Relaxed structures from a DFT study of Cl on O's site next to interstitial H in ZrO2 (P21/c)

They can include metastable forms and reference structures, such as a clean host or a free molecule. Learned potentials proposed many of the starting structures, and made any amorphous part.

A periodic cell (ClHO95Zr48, charge +2), relaxed in HSE06:
145
Lattice="-4.2653 -10.3944 -5.2491 4.2653 -10.3944 5.2491 -11.1837 5.1972 5.2491" pbc="T T T"
Zr -3.3 -10.157 -3.78
O -4.918 -9.095 -2.747
O -4.336 -11.8 -2.549
O -4.48 -6.555 -2.516
O -2.613 -14.754 -1.815
O -2.639 -9.533 -1.816
O -2.608 -4.319 -1.827
Zr -5.673 -10.656 -1.572
Zr -6.047 -5.423 -1.529
Cl -7.98 -9.968 -1.227
Zr -3.741 -13.283 -1.073
Zr -3.77 -7.981 -1.083
O -7.021 -12.4 -1.003
Zr -9.112 -7.784 -0.986
O -2.094 -17.327 -0.777
O -2.065 -12.137 -0.802
O -7.249 -7.004 -0.846
O -12.39 -6.907 -0.796
O -2.075 -6.903 -0.795
O -0.221 -19.51 -0.124
O -5.372 -14.359 -0.098
O -0.234 -14.336 -0.106
O -5.334 -9.151 -0.129
O -10.581 -9.1 -0.096
O -0.235 -9.127 -0.11
O -10.536 -3.914 -0.112
O -5.382 -3.935 -0.11
O -0.233 -3.924 -0.123
O -4.876 -11.684 0.105
O -4.939 -6.457 0.107
O -10.118 -6.406 0.143
O -3.042 -13.895 0.821
O -3.044 -8.666 0.811
O -13.335 -3.462 0.778
O -3.055 -3.473 0.808
O -8.236 -3.441 0.825
O -8.345 -8.47 0.983
Zr -1.342 -17.976 1.094
Zr -6.472 -12.815 1.145
Zr -1.317 -12.781 1.108
Zr -11.677 -7.593 1.137
Zr -6.515 -7.575 1.116
Zr -1.326 -7.584 1.108
Zr -11.622 -2.359 1.087
Zr -6.508 -2.396 1.086
Zr -1.327 -2.386 1.055
Zr -4.269 0.144 1.443
Zr -4.245 -15.387 1.542
Zr 0.906 -15.375 1.524
Zr -4.234 -10.166 1.537
Zr 0.905 -10.177 1.53
Zr -9.4 -10.149 1.523
Zr -4.246 -4.989 1.526
Zr 0.887 -4.984 1.528
Zr -9.414 -4.942 1.564
O -7.646 -11.236 1.713
O -2.536 -16.48 1.83
O -2.529 -11.28 1.815
O -2.536 -6.088 1.833
O -12.804 -6.045 1.815
O -7.656 -6.004 1.786
O -7.659 -0.847 1.81
O -2.457 -0.829 1.856
O -0.677 -14.278 2.52
O -5.834 -14.236 2.516
O -10.996 -9.063 2.529
O -5.83 -9.057 2.493
O -0.67 -9.066 2.514
O -5.833 -3.883 2.522
O -0.694 -3.868 2.523
O -10.983 -3.837 2.522
O -5.716 1.37 2.519
O -10.505 -11.713 2.724
O -5.359 -11.732 2.732
O -0.208 -11.746 2.739
O -5.366 -6.542 2.735
O -5.376 -1.387 2.701
O -10.495 -1.319 2.738
O -5.409 -16.862 2.768
O -10.513 -6.528 2.755
O -0.208 -6.548 2.758
O -8.68 -14.691 3.408
O -8.675 -9.566 3.441
O -3.503 -9.515 3.421
O 1.644 -9.519 3.449
O -8.663 -4.315 3.443
O -3.499 -4.31 3.434
O -8.632 0.902 3.422
O -3.519 -14.741 3.457
Zr -7.001 -15.754 3.727
Zr -12.066 -10.623 3.73
Zr -6.93 -10.599 3.707
Zr -1.786 -10.617 3.7
Zr -1.778 -5.459 3.729
Zr -12.077 -5.41 3.741
Zr -6.956 -5.441 3.711
Zr -12.067 -0.208 3.712
Zr -6.939 -0.202 3.711
H -2.446 -2.819 3.814
Zr -9.852 -13.177 4.135
Zr 0.463 -13.229 4.143
Zr -9.849 -8.024 4.149
Zr -4.823 -2.866 4.138
Zr -9.84 2.395 4.141
Zr -4.694 -13.201 4.159
Zr -4.699 -8.012 4.15
Zr 0.456 -8.025 4.168
Zr -9.849 -2.802 4.16
O -8.103 -12.118 4.408
O -2.966 -12.122 4.442
O 2.172 -12.106 4.448
O -8.122 -6.944 4.422
O -8.121 -1.703 4.438
O -2.973 -6.927 4.456
O -1.111 -9.157 5.131
O -6.262 -9.133 5.121
O -6.294 -3.949 5.123
O -0.639 -11.666 5.349
O -5.8 -1.273 5.343
O -10.942 3.951 5.34
O -10.946 -11.658 5.358
O -5.794 -11.644 5.356
O -10.942 -6.459 5.374
O -5.807 -6.461 5.356
O -0.651 -6.487 5.391
O -10.947 -1.254 5.37
O -3.964 -3.442 6.034
O -9.095 -8.675 6.052
O -3.936 -8.672 6.051
O 1.193 -8.701 6.138
O -9.101 -3.467 6.056
O -9.121 1.734 6.072
Zr -7.378 -7.58 6.342
Zr -2.234 -7.578 6.36
Zr -7.395 -2.364 6.35
Zr -5.131 -10.17 6.769
Zr -5.152 -4.98 6.763
O -8.562 -11.275 7.067
O -8.56 -6.071 7.065
O -3.431 -6.06 7.064
O -8.576 -0.882 7.08
O -6.719 -3.846 7.746
O -6.699 -9.05 7.752
O -6.237 -6.523 7.979
Zr -7.809 -5.404 8.962

A periodic cell (ClHO95Zr48), relaxed in HSE06:
145
Lattice="-4.2653 -10.3944 -5.2491 4.2653 -10.3944 5.2491 -11.1837 5.1972 5.2491" pbc="T T T"
Zr -3.346 -10.172 -3.726
O -4.955 -9.1 -2.755
O -4.497 -11.715 -2.526
O -4.527 -6.597 -2.534
O -2.632 -14.707 -1.825
O -7.753 -9.487 -1.838
O -2.624 -9.531 -1.825
O -2.852 -4.577 -1.742
Zr -6.064 -10.629 -1.501
Zr -6.098 -5.492 -1.546
Zr -3.825 -13.214 -1.107
Zr -8.975 -8.028 -1.096
Zr -3.819 -8.035 -1.1
O -2.092 -17.329 -0.813
O -2.105 -12.107 -0.807
O -2.065 -6.991 -0.823
O -12.378 -6.914 -0.804
O -7.264 -6.933 -0.78
O -7.285 -12.064 -0.707
O -0.155 -19.472 -0.107
O -5.391 -14.334 -0.129
O -0.244 -14.326 -0.114
O -10.528 -9.127 -0.115
O -5.385 -9.136 -0.106
O -0.226 -9.143 -0.12
O -5.485 -4 -0.096
O -0.212 -3.976 -0.1
O -10.528 -3.931 -0.115
O -4.922 -11.666 0.119
O -10.062 -6.459 0.126
O -4.915 -6.478 0.108
O -3.077 -3.417 0.694
O -3.072 -13.885 0.787
O -8.2 -8.692 0.81
O -3.062 -8.684 0.806
O -13.324 -3.469 0.817
O -8.228 -3.471 0.82
Zr -1.346 -17.998 1.09
Zr -6.501 -12.769 1.118
Zr -1.36 -12.772 1.071
Zr -11.639 -7.58 1.097
Zr -6.487 -7.576 1.11
Zr -1.337 -7.595 1.097
Zr -11.615 -2.376 1.112
Zr -6.529 -2.372 1.134
Zr -1.343 -2.299 1.091
Zr -4.267 -15.377 1.519
Zr 0.887 -15.405 1.531
Zr -9.397 -10.174 1.546
Zr -4.256 -10.177 1.53
Zr 0.94 -10.162 1.487
Zr -9.403 -4.988 1.537
Zr -4.235 -4.967 1.518
Zr 0.887 -4.968 1.516
Zr -4.237 0.193 1.54
O -2.576 -16.517 1.819
O -2.543 -11.278 1.817
O -12.824 -6.082 1.827
O -7.678 -6.072 1.827
O -2.526 -6.059 1.791
O -7.698 -0.88 1.828
O -7.695 -11.291 1.871
O -2.671 -1.056 2.015
O -5.823 -14.259 2.508
O -0.777 -14.292 2.494
O -5.823 -9.052 2.516
O -0.672 -9.065 2.505
O -10.969 -9.049 2.515
O -10.968 -3.864 2.513
O -5.817 -3.859 2.511
O -0.684 -3.823 2.491
O -5.812 1.322 2.496
O -5.366 -16.939 2.745
O -0.229 -11.772 2.736
O -10.504 -6.533 2.75
O -5.344 -6.517 2.73
O -0.218 -6.529 2.741
O -10.509 -11.697 2.756
O -5.355 -11.727 2.751
O -10.527 -1.331 2.754
O -5.39 -1.334 2.757
O -8.634 -14.693 3.424
O -3.518 -14.732 3.425
O -3.501 -9.513 3.425
O 1.645 -9.534 3.396
O -3.475 -4.273 3.38
O -8.626 0.905 3.413
O -8.654 -9.522 3.453
O -8.654 -4.323 3.453
Cl 2.508 -12.688 3.613
Zr -6.932 -15.811 3.724
Zr -12.092 -10.606 3.724
Zr -6.917 -10.596 3.739
Zr -1.79 -10.609 3.711
Zr -12.076 -5.418 3.721
Zr -6.934 -5.415 3.732
Zr -1.78 -5.409 3.709
Zr -12.126 -0.239 3.739
Zr -6.936 -0.207 3.726
Zr 0.184 -13.335 4.122
Zr 0.448 -8.027 4.146
Zr -9.842 2.388 4.144
Zr -9.792 -13.165 4.156
Zr -4.692 -13.218 4.152
Zr -9.841 -8.016 4.161
Zr -4.694 -8 4.151
Zr -9.847 -2.8 4.152
Zr -4.692 -2.809 4.16
O -2.962 -12.131 4.445
O -8.097 -6.964 4.414
O -2.973 -6.899 4.434
O -8.124 -1.705 4.438
O -8.099 -12.091 4.473
O -1.115 -9.155 5.124
O -6.265 -9.111 5.138
O -6.264 -3.921 5.133
H 2.381 -10.944 5.263
O -5.784 -6.453 5.347
O -10.959 -11.651 5.368
O -0.651 -11.706 5.357
O -5.785 -11.646 5.373
O -10.954 -6.462 5.362
O -0.652 -6.473 5.361
O -10.972 -1.27 5.364
O -5.805 -1.252 5.38
O -10.883 3.904 5.36
O -3.93 -8.677 6.034
O 1.209 -8.713 6.038
O -3.926 -3.502 6.036
O -9.077 1.709 6.041
O -9.123 -8.647 6.105
O -9.14 -3.376 6.067
Zr -2.221 -7.58 6.343
Zr -7.379 -2.348 6.343
Zr -7.384 -7.542 6.356
Zr -5.142 -10.154 6.776
O -8.416 -5.83 6.84
Zr -5.13 -4.983 6.77
O -8.557 -11.251 7.058
O -3.406 -6.077 7.064
O -8.559 -0.852 7.069
O -6.677 -9.071 7.747
O -6.669 -3.792 7.768
O -6.184 -6.494 7.971
Zr -7.736 -5.25 8.959

A periodic cell (ClHO95Zr48, charge -1, net moment 1 μB), relaxed in HSE06:
145
Lattice="-4.2653 -10.3944 -5.2491 4.2653 -10.3944 5.2491 -11.1837 5.1972 5.2491" pbc="T T T"
Zr -3.366 -10.178 -3.732
O -4.916 -9.013 -2.732
O -4.394 -11.693 -2.521
O -4.492 -6.521 -2.501
O -7.788 -9.528 -1.92
O -2.586 -14.721 -1.809
O -2.601 -9.507 -1.832
O -2.667 -4.412 -1.795
Zr -6.071 -10.696 -1.556
Zr -6.048 -5.398 -1.527
Zr -3.796 -13.212 -1.107
Zr -8.962 -8.019 -1.093
Zr -3.827 -8.027 -1.112
O -2.06 -17.326 -0.846
O -2.081 -12.112 -0.808
O -12.376 -6.936 -0.809
O -7.24 -6.921 -0.821
O -2.085 -6.945 -0.806
O -7.397 -11.925 -0.614
O -0.183 -19.513 -0.135
O -5.403 -14.288 -0.133
O -0.229 -14.322 -0.107
O -5.395 -9.169 -0.136
O -10.523 -9.143 -0.073
O -0.236 -9.144 -0.119
O -0.2 -4.002 -0.099
O -10.529 -3.941 -0.114
O -5.38 -3.934 -0.118
O -4.948 -11.672 0.088
O -10.057 -6.472 0.117
O -4.922 -6.468 0.12
O -3.072 -13.847 0.795
O -8.183 -8.714 0.771
O -3.076 -8.681 0.797
O -13.331 -3.488 0.804
O -8.206 -3.488 0.801
O -3.068 -3.452 0.783
Cl -2.228 -0.303 1.003
Zr -1.386 -17.947 1.097
Zr -6.51 -12.755 1.117
Zr -1.338 -12.77 1.093
Zr -11.638 -7.587 1.101
Zr -6.486 -7.586 1.086
Zr -1.351 -7.586 1.097
Zr -1.265 -2.536 1.091
Zr -11.634 -2.386 1.103
Zr -6.489 -2.372 1.089
Zr -4.259 -15.353 1.521
Zr 0.892 -15.385 1.537
Zr -9.4 -10.185 1.542
Zr -4.269 -10.175 1.516
Zr 0.897 -10.178 1.531
Zr -9.396 -4.984 1.527
Zr -4.261 -4.968 1.523
Zr 0.942 -5.026 1.532
Zr -4.53 0.399 1.528
O -2.491 -16.37 1.796
O -2.547 -11.279 1.811
O -12.812 -6.071 1.809
O -7.687 -6.101 1.821
O -2.533 -6.061 1.811
O -7.684 -0.875 1.822
O -7.721 -11.31 1.915
O -5.826 -14.248 2.512
O -0.669 -14.234 2.51
O -10.965 -9.064 2.522
O -5.837 -9.056 2.499
O -0.677 -9.064 2.492
O -10.962 -3.875 2.508
O -5.831 -3.86 2.496
O -0.6 -3.914 2.519
O -6.046 1.394 2.62
O -5.33 -16.901 2.742
O -5.365 -11.721 2.738
O -0.207 -11.724 2.729
O -10.503 -6.542 2.744
O -5.358 -6.527 2.737
O -0.215 -6.538 2.736
H -2.296 -2.06 2.666
O -10.519 -1.354 2.745
O -5.385 -1.33 2.747
O -10.497 -11.738 2.757
O -8.634 -14.699 3.423
O -3.503 -14.696 3.429
O -8.645 -9.491 3.435
O -3.521 -9.507 3.406
O -8.645 -4.326 3.426
O -3.502 -4.281 3.415
O 1.627 -9.544 3.469
O -8.7 0.834 3.456
Zr -6.927 -15.819 3.721
Zr -12.054 -10.61 3.735
Zr -6.937 -10.611 3.745
Zr -1.796 -10.616 3.705
Zr -12.082 -5.414 3.712
Zr -6.927 -5.418 3.72
Zr -1.793 -5.401 3.723
Zr -12.091 -0.247 3.718
Zr -6.953 -0.228 3.754
Zr 0.484 -13.209 4.123
Zr -9.843 2.38 4.149
Zr -9.834 -13.218 4.158
Zr -4.7 -13.21 4.154
O 2.318 -12.35 4.225
Zr -9.839 -8.006 4.165
Zr -4.696 -8.012 4.156
Zr 0.457 -7.987 4.152
Zr -9.849 -2.829 4.158
Zr -4.693 -2.794 4.157
O -3.005 -12.103 4.444
O -3.014 -6.873 4.446
O -8.128 -12.094 4.483
O -8.124 -6.912 4.454
O -8.147 -1.738 4.461
O -6.278 -9.12 5.138
O -1.241 -9.081 5.068
O -6.259 -3.925 5.12
O -0.696 -11.625 5.341
O -0.683 -6.395 5.335
O -10.896 3.897 5.348
O -5.798 -11.654 5.373
O -10.956 -11.649 5.378
O -10.948 -6.458 5.368
O -5.808 -6.451 5.364
O -10.951 -1.298 5.373
O -5.835 -1.268 5.391
O -3.959 -8.673 6.049
O -3.932 -3.5 6.037
O -9.101 -8.664 6.081
O 1.026 -8.379 6.096
O -9.104 -3.477 6.067
O -9.086 1.711 6.064
Zr -2.218 -7.552 6.34
Zr -7.378 -7.57 6.362
Zr -7.371 -2.402 6.357
Zr -5.135 -10.167 6.784
Zr -5.133 -4.981 6.776
O -8.539 -6.028 7.043
O -8.567 -11.282 7.071
O -3.415 -6.064 7.086
O -8.536 -0.888 7.074
O -6.725 -9.062 7.762
O -6.703 -3.876 7.753
O -6.225 -6.537 7.98
Zr -7.824 -5.448 8.985

A periodic cell (ClHO95Zr48, charge +2), relaxed in DD-r2SCAN (20.6% exact exchange):
145
Lattice="-4.2734 -10.3983 -5.2344 4.2734 -10.3983 5.2344 -11.1317 5.1992 5.2344" pbc="T T T"
Zr -3.306 -10.169 -3.772
O -4.919 -9.096 -2.735
O -4.332 -11.808 -2.548
O -4.47 -6.561 -2.514
O -2.634 -14.791 -1.787
O -2.662 -9.571 -1.787
O -2.626 -4.349 -1.8
Zr -5.663 -10.657 -1.566
Zr -6.037 -5.424 -1.523
Cl -7.97 -9.991 -1.196
Zr -3.736 -13.286 -1.072
Zr -3.766 -7.982 -1.081
O -6.996 -12.419 -1.016
Zr -9.087 -7.791 -0.989
O -7.217 -7.037 -0.863
O -2.075 -17.361 -0.795
O -2.044 -12.172 -0.823
O -12.339 -6.941 -0.816
O -2.054 -6.937 -0.816
O -0.228 -19.523 -0.12
O -5.366 -14.369 -0.092
O -0.241 -14.347 -0.1
O -5.326 -9.159 -0.12
O -10.556 -9.11 -0.09
O -0.243 -9.138 -0.104
O -10.514 -3.922 -0.105
O -5.375 -3.943 -0.104
O -0.24 -3.931 -0.115
O -4.856 -11.69 0.098
O -4.919 -6.462 0.1
O -10.083 -6.409 0.136
O -3.049 -13.878 0.839
O -3.051 -8.647 0.831
O -3.062 -3.453 0.827
O -13.315 -3.439 0.801
O -8.23 -3.419 0.846
O -8.334 -8.457 1.002
Zr -1.333 -17.992 1.091
Zr -6.449 -12.827 1.143
Zr -1.308 -12.795 1.105
Zr -11.638 -7.604 1.135
Zr -6.493 -7.589 1.113
Zr -1.317 -7.596 1.105
Zr -11.584 -2.369 1.086
Zr -6.484 -2.406 1.084
Zr -1.319 -2.395 1.054
Zr -4.251 0.136 1.441
Zr -4.229 -15.401 1.538
Zr 0.907 -15.39 1.52
Zr -9.368 -10.164 1.518
Zr -4.217 -10.178 1.533
Zr 0.906 -10.19 1.525
Zr -4.231 -5 1.521
Zr 0.888 -4.995 1.523
Zr -9.382 -4.955 1.558
O -7.604 -11.226 1.695
O -2.506 -16.466 1.806
O -2.497 -11.262 1.788
O -2.505 -6.07 1.807
O -12.741 -6.024 1.786
O -7.609 -5.986 1.758
O -7.609 -0.824 1.782
O -2.435 -0.815 1.84
O -0.674 -14.285 2.519
O -5.815 -14.245 2.517
O -10.962 -9.069 2.527
O -5.812 -9.063 2.494
O -0.666 -9.07 2.514
O -5.815 -3.885 2.52
O -0.694 -3.868 2.524
O -10.95 -3.841 2.521
O -5.695 1.365 2.521
O -0.19 -11.756 2.726
O -10.46 -11.723 2.712
O -5.326 -11.742 2.718
O -5.334 -6.551 2.721
O -0.191 -6.556 2.743
O -10.467 -6.537 2.741
O -5.342 -1.393 2.689
O -10.448 -1.326 2.724
O -5.377 -16.878 2.752
O -8.663 -14.729 3.423
O -3.499 -9.548 3.434
O -3.494 -4.34 3.445
O -8.614 0.87 3.436
O -3.515 -14.776 3.47
O -8.654 -9.597 3.451
O 1.635 -9.551 3.458
O -8.644 -4.349 3.454
Zr -6.964 -15.761 3.718
Zr -12.018 -10.626 3.72
Zr -6.896 -10.603 3.699
Zr -1.766 -10.62 3.691
Zr -1.759 -5.461 3.72
Zr -12.029 -5.411 3.73
Zr -6.922 -5.441 3.7
Zr -12.018 -0.207 3.702
Zr -6.905 -0.202 3.702
H -2.398 -2.824 3.792
Zr -9.809 -13.18 4.123
Zr -4.666 -13.205 4.148
Zr 0.476 -13.233 4.131
Zr -9.805 -8.025 4.134
Zr -4.672 -8.014 4.139
Zr -4.791 -2.867 4.127
Zr -9.807 -2.803 4.147
Zr -9.797 2.396 4.129
Zr 0.469 -8.027 4.156
O -8.046 -12.153 4.376
O -2.923 -12.157 4.408
O 2.199 -12.136 4.418
O -8.063 -6.977 4.387
O -2.93 -6.96 4.423
O -8.063 -1.736 4.401
O -1.097 -9.165 5.124
O -6.232 -9.142 5.114
O -6.261 -3.956 5.114
O -10.889 -11.664 5.338
O -0.612 -11.671 5.327
O -5.75 -11.649 5.335
O -5.764 -6.464 5.335
O -10.889 -1.256 5.349
O -5.763 -1.277 5.326
O -10.884 3.952 5.32
O -10.885 -6.464 5.352
O -0.622 -6.491 5.37
O -3.942 -3.425 6.036
O -9.065 -8.657 6.055
O -3.921 -8.652 6.058
O 1.198 -8.688 6.138
O -9.07 -3.449 6.058
O -9.091 1.757 6.079
Zr -7.332 -7.593 6.325
Zr -2.202 -7.59 6.343
Zr -7.35 -2.374 6.333
Zr -5.091 -10.184 6.75
Zr -5.112 -4.991 6.744
O -8.492 -11.256 7.025
O -8.491 -6.054 7.024
O -3.376 -6.041 7.023
O -8.509 -0.86 7.037
O -6.657 -9.055 7.737
O -6.676 -3.849 7.729
O -6.183 -6.532 7.95
Zr -7.751 -5.404 8.937

A periodic cell (ClHO95Zr48), relaxed in DD-r2SCAN (20.6% exact exchange):
145
Lattice="-4.2734 -10.3983 -5.2344 4.2734 -10.3983 5.2344 -11.1317 5.1992 5.2344" pbc="T T T"
Zr -3.35 -10.179 -3.718
O -4.959 -9.102 -2.745
O -4.485 -11.72 -2.526
O -4.515 -6.6 -2.535
O -2.649 -14.737 -1.803
O -2.64 -9.558 -1.801
O -7.75 -9.508 -1.816
O -2.858 -4.588 -1.727
Zr -6.049 -10.629 -1.494
Zr -6.083 -5.489 -1.542
Zr -3.817 -13.213 -1.106
Zr -8.954 -8.025 -1.095
Zr -3.811 -8.031 -1.1
O -2.071 -17.357 -0.833
O -2.083 -12.136 -0.828
O -7.228 -6.957 -0.798
O -2.045 -7.013 -0.845
O -12.328 -6.94 -0.823
O -7.252 -12.086 -0.714
O -0.158 -19.481 -0.104
O -5.382 -14.34 -0.123
O -0.25 -14.334 -0.11
O -10.503 -9.132 -0.11
O -5.375 -9.139 -0.1
O -0.231 -9.148 -0.116
O -5.474 -4.001 -0.091
O -0.219 -3.974 -0.098
O -10.504 -3.934 -0.11
O -4.897 -11.668 0.112
O -10.025 -6.458 0.117
O -4.893 -6.476 0.1
O -3.071 -3.406 0.697
O -3.075 -13.868 0.803
O -8.188 -8.671 0.826
O -3.065 -8.661 0.821
O -13.3 -3.444 0.836
O -8.218 -3.447 0.837
Zr -1.335 -18.01 1.084
Zr -6.474 -12.778 1.116
Zr -1.349 -12.78 1.066
Zr -11.599 -7.587 1.092
Zr -6.462 -7.582 1.107
Zr -1.326 -7.601 1.091
Zr -11.575 -2.38 1.108
Zr -6.504 -2.377 1.132
Zr -1.333 -2.306 1.09
Zr -4.249 -15.388 1.513
Zr 0.89 -15.413 1.523
Zr -9.364 -10.183 1.539
Zr -4.237 -10.184 1.523
Zr 0.946 -10.171 1.478
Zr -9.37 -4.994 1.53
Zr -4.216 -4.974 1.51
Zr 0.89 -4.974 1.508
Zr -4.217 0.187 1.535
O -2.545 -16.503 1.794
O -7.647 -11.271 1.847
O -2.511 -11.257 1.789
O -12.762 -6.058 1.799
O -7.632 -6.049 1.801
O -2.493 -6.04 1.765
O -7.648 -0.855 1.8
O -2.651 -1.055 2.012
O -5.801 -14.263 2.507
O -0.769 -14.293 2.49
O -10.934 -9.05 2.511
O -5.801 -9.052 2.513
O -0.666 -9.066 2.501
O -10.932 -3.863 2.51
O -5.795 -3.858 2.508
O -0.678 -3.821 2.487
O -5.79 1.324 2.492
O -5.331 -16.948 2.728
O -0.21 -11.775 2.719
O -10.461 -11.704 2.741
O -5.32 -11.733 2.737
O -10.456 -6.537 2.733
O -5.309 -6.52 2.715
O -0.197 -6.533 2.724
O -10.478 -1.332 2.737
O -5.357 -1.337 2.744
O -3.509 -14.759 3.434
O -8.613 -14.723 3.436
O 1.645 -9.553 3.39
O -3.492 -9.539 3.433
O -3.461 -4.29 3.384
O -8.604 0.88 3.424
O -8.632 -9.549 3.461
O -8.633 -4.348 3.462
Cl 2.515 -12.692 3.585
Zr -6.896 -15.811 3.712
Zr -12.042 -10.605 3.711
Zr -6.881 -10.594 3.728
Zr -1.767 -10.607 3.699
Zr -12.025 -5.414 3.709
Zr -6.899 -5.41 3.722
Zr -1.757 -5.405 3.697
Zr -12.076 -0.23 3.724
Zr -6.899 -0.202 3.716
Zr 0.198 -13.333 4.11
Zr -9.749 -13.164 4.141
Zr -4.662 -13.217 4.139
Zr -9.796 -8.014 4.145
Zr -4.664 -7.997 4.137
Zr 0.465 -8.026 4.128
Zr -9.803 -2.795 4.137
Zr -4.661 -2.804 4.148
Zr -9.796 2.393 4.129
O -2.915 -12.16 4.41
O -8.038 -12.121 4.437
O -8.038 -6.989 4.378
O -2.93 -6.922 4.401
O -8.064 -1.732 4.401
O -1.095 -9.158 5.112
O -6.232 -9.115 5.127
O -6.23 -3.923 5.123
H 2.387 -10.95 5.244
O -10.899 -11.653 5.344
O -0.621 -11.707 5.337
O -10.894 -6.463 5.337
O -5.739 -6.453 5.325
O -0.619 -6.473 5.337
O -10.913 -1.264 5.339
O -10.83 3.91 5.337
O -5.739 -11.648 5.35
O -5.761 -1.25 5.359
O -3.91 -8.656 6.035
O 1.221 -8.704 6.031
O -3.907 -3.48 6.041
O -9.045 1.736 6.044
O -9.086 -8.633 6.096
O -9.107 -3.355 6.066
Zr -7.336 -7.551 6.334
Zr -2.187 -7.588 6.323
Zr -7.333 -2.355 6.324
Zr -5.089 -4.99 6.749
Zr -5.1 -10.163 6.755
O -8.35 -5.817 6.795
O -8.488 -11.23 7.017
O -3.351 -6.057 7.024
O -8.49 -0.827 7.025
O -6.63 -9.075 7.728
O -6.624 -3.79 7.749
O -6.131 -6.5 7.942
Zr -7.68 -5.25 8.935

A periodic cell (ClHO95Zr48, charge -1, net moment 1 μB), relaxed in DD-r2SCAN (20.6% exact exchange):
145
Lattice="-4.2734 -10.3983 -5.2344 4.2734 -10.3983 5.2344 -11.1317 5.1992 5.2344" pbc="T T T"
Zr -3.368 -10.184 -3.726
O -4.92 -9.017 -2.723
O -4.389 -11.7 -2.522
O -4.482 -6.525 -2.505
O -7.777 -9.54 -1.908
O -2.603 -14.751 -1.784
O -2.618 -9.534 -1.808
O -2.682 -4.434 -1.775
Zr -6.058 -10.692 -1.55
Zr -6.033 -5.394 -1.526
Zr -3.789 -13.211 -1.108
Zr -8.94 -8.016 -1.093
Zr -3.82 -8.023 -1.113
O -2.039 -17.356 -0.868
O -2.059 -12.14 -0.831
O -12.326 -6.96 -0.828
O -2.065 -6.969 -0.83
O -7.205 -6.941 -0.84
O -7.375 -11.929 -0.61
O -0.184 -19.516 -0.133
O -5.395 -14.291 -0.131
O -0.235 -14.327 -0.104
O -5.386 -9.174 -0.133
O -10.497 -9.147 -0.07
O -0.241 -9.147 -0.116
O -0.204 -4.004 -0.098
O -10.505 -3.943 -0.11
O -5.371 -3.936 -0.116
O -4.926 -11.673 0.08
O -10.019 -6.471 0.107
O -4.899 -6.466 0.109
O -3.077 -13.825 0.81
O -8.168 -8.698 0.783
O -3.081 -8.657 0.812
O -13.306 -3.461 0.823
O -8.195 -3.465 0.816
O -3.066 -3.435 0.783
Cl -2.214 -0.3 0.978
Zr -1.376 -17.959 1.089
Zr -6.485 -12.762 1.116
Zr -1.328 -12.777 1.087
Zr -11.599 -7.594 1.096
Zr -6.46 -7.591 1.08
Zr -1.342 -7.592 1.09
Zr -1.257 -2.536 1.087
Zr -11.594 -2.388 1.099
Zr -6.464 -2.377 1.083
Zr -4.239 -15.363 1.512
Zr 0.895 -15.394 1.529
Zr -9.367 -10.193 1.537
Zr -4.251 -10.182 1.509
Zr 0.9 -10.182 1.521
Zr -9.364 -4.99 1.52
Zr -4.242 -4.971 1.511
Zr 0.944 -5.03 1.522
Zr -4.511 0.392 1.521
O -2.458 -16.353 1.765
O -2.516 -11.257 1.781
O -7.642 -6.081 1.795
O -12.751 -6.047 1.78
O -2.502 -6.039 1.783
O -7.635 -0.847 1.793
O -7.677 -11.294 1.9
O -5.805 -14.252 2.509
O -0.662 -14.234 2.506
O -10.93 -9.063 2.519
O -5.817 -9.055 2.495
O -0.671 -9.062 2.486
O -10.926 -3.872 2.505
O -5.809 -3.861 2.491
O -0.593 -3.91 2.512
O -6.022 1.407 2.618
O -5.296 -16.909 2.724
O -10.45 -11.743 2.742
O -5.33 -11.726 2.723
O -0.189 -11.726 2.709
O -10.455 -6.544 2.726
O -5.324 -6.529 2.72
O -0.197 -6.54 2.719
H -2.287 -2.053 2.651
O -10.47 -1.353 2.729
O -5.358 -1.336 2.737
O -8.611 -14.726 3.432
O -3.494 -14.725 3.435
O -8.624 -9.516 3.447
O -3.513 -9.53 3.413
O -8.623 -4.349 3.434
O -3.487 -4.292 3.414
O 1.623 -9.561 3.466
O -8.676 0.814 3.464
Zr -6.89 -15.818 3.709
Zr -12.004 -10.608 3.724
Zr -6.9 -10.608 3.736
Zr -1.775 -10.614 3.691
Zr -12.031 -5.409 3.699
Zr -6.89 -5.413 3.707
Zr -1.771 -5.394 3.708
Zr -12.041 -0.237 3.705
Zr -6.918 -0.221 3.743
Zr -9.789 -13.214 4.144
Zr -4.67 -13.209 4.139
Zr 0.5 -13.205 4.106
Zr -4.668 -8.008 4.141
Zr 0.471 -7.985 4.135
Zr -9.805 -2.822 4.141
Zr -4.663 -2.787 4.144
Zr -9.798 2.387 4.134
O 2.343 -12.367 4.185
Zr -9.796 -8.002 4.15
O -2.963 -12.129 4.407
O -8.067 -6.935 4.42
O -2.974 -6.89 4.412
O -8.088 -1.76 4.424
O -8.067 -12.121 4.452
O -6.245 -9.122 5.13
O -1.222 -9.085 5.053
O -6.226 -3.925 5.108
O -0.669 -11.632 5.313
O -10.889 -6.455 5.342
O -5.764 -6.449 5.34
O -0.654 -6.393 5.311
O -10.892 -1.294 5.349
O -10.839 3.904 5.324
O -5.751 -11.653 5.351
O -10.896 -11.649 5.354
O -5.793 -1.265 5.371
O -3.938 -8.65 6.049
O -3.91 -3.483 6.037
O -9.07 -8.64 6.083
O 1.04 -8.365 6.087
O -9.071 -3.45 6.065
O -9.054 1.739 6.066
Zr -7.333 -7.575 6.345
Zr -2.186 -7.556 6.321
Zr -7.324 -2.406 6.337
Zr -5.093 -10.173 6.762
Zr -5.094 -4.986 6.754
O -8.496 -11.256 7.027
O -8.47 -6.002 6.999
O -3.362 -6.046 7.046
O -8.464 -0.859 7.03
O -6.679 -9.061 7.744
O -6.659 -3.874 7.735
O -6.17 -6.539 7.95
Zr -7.766 -5.439 8.956
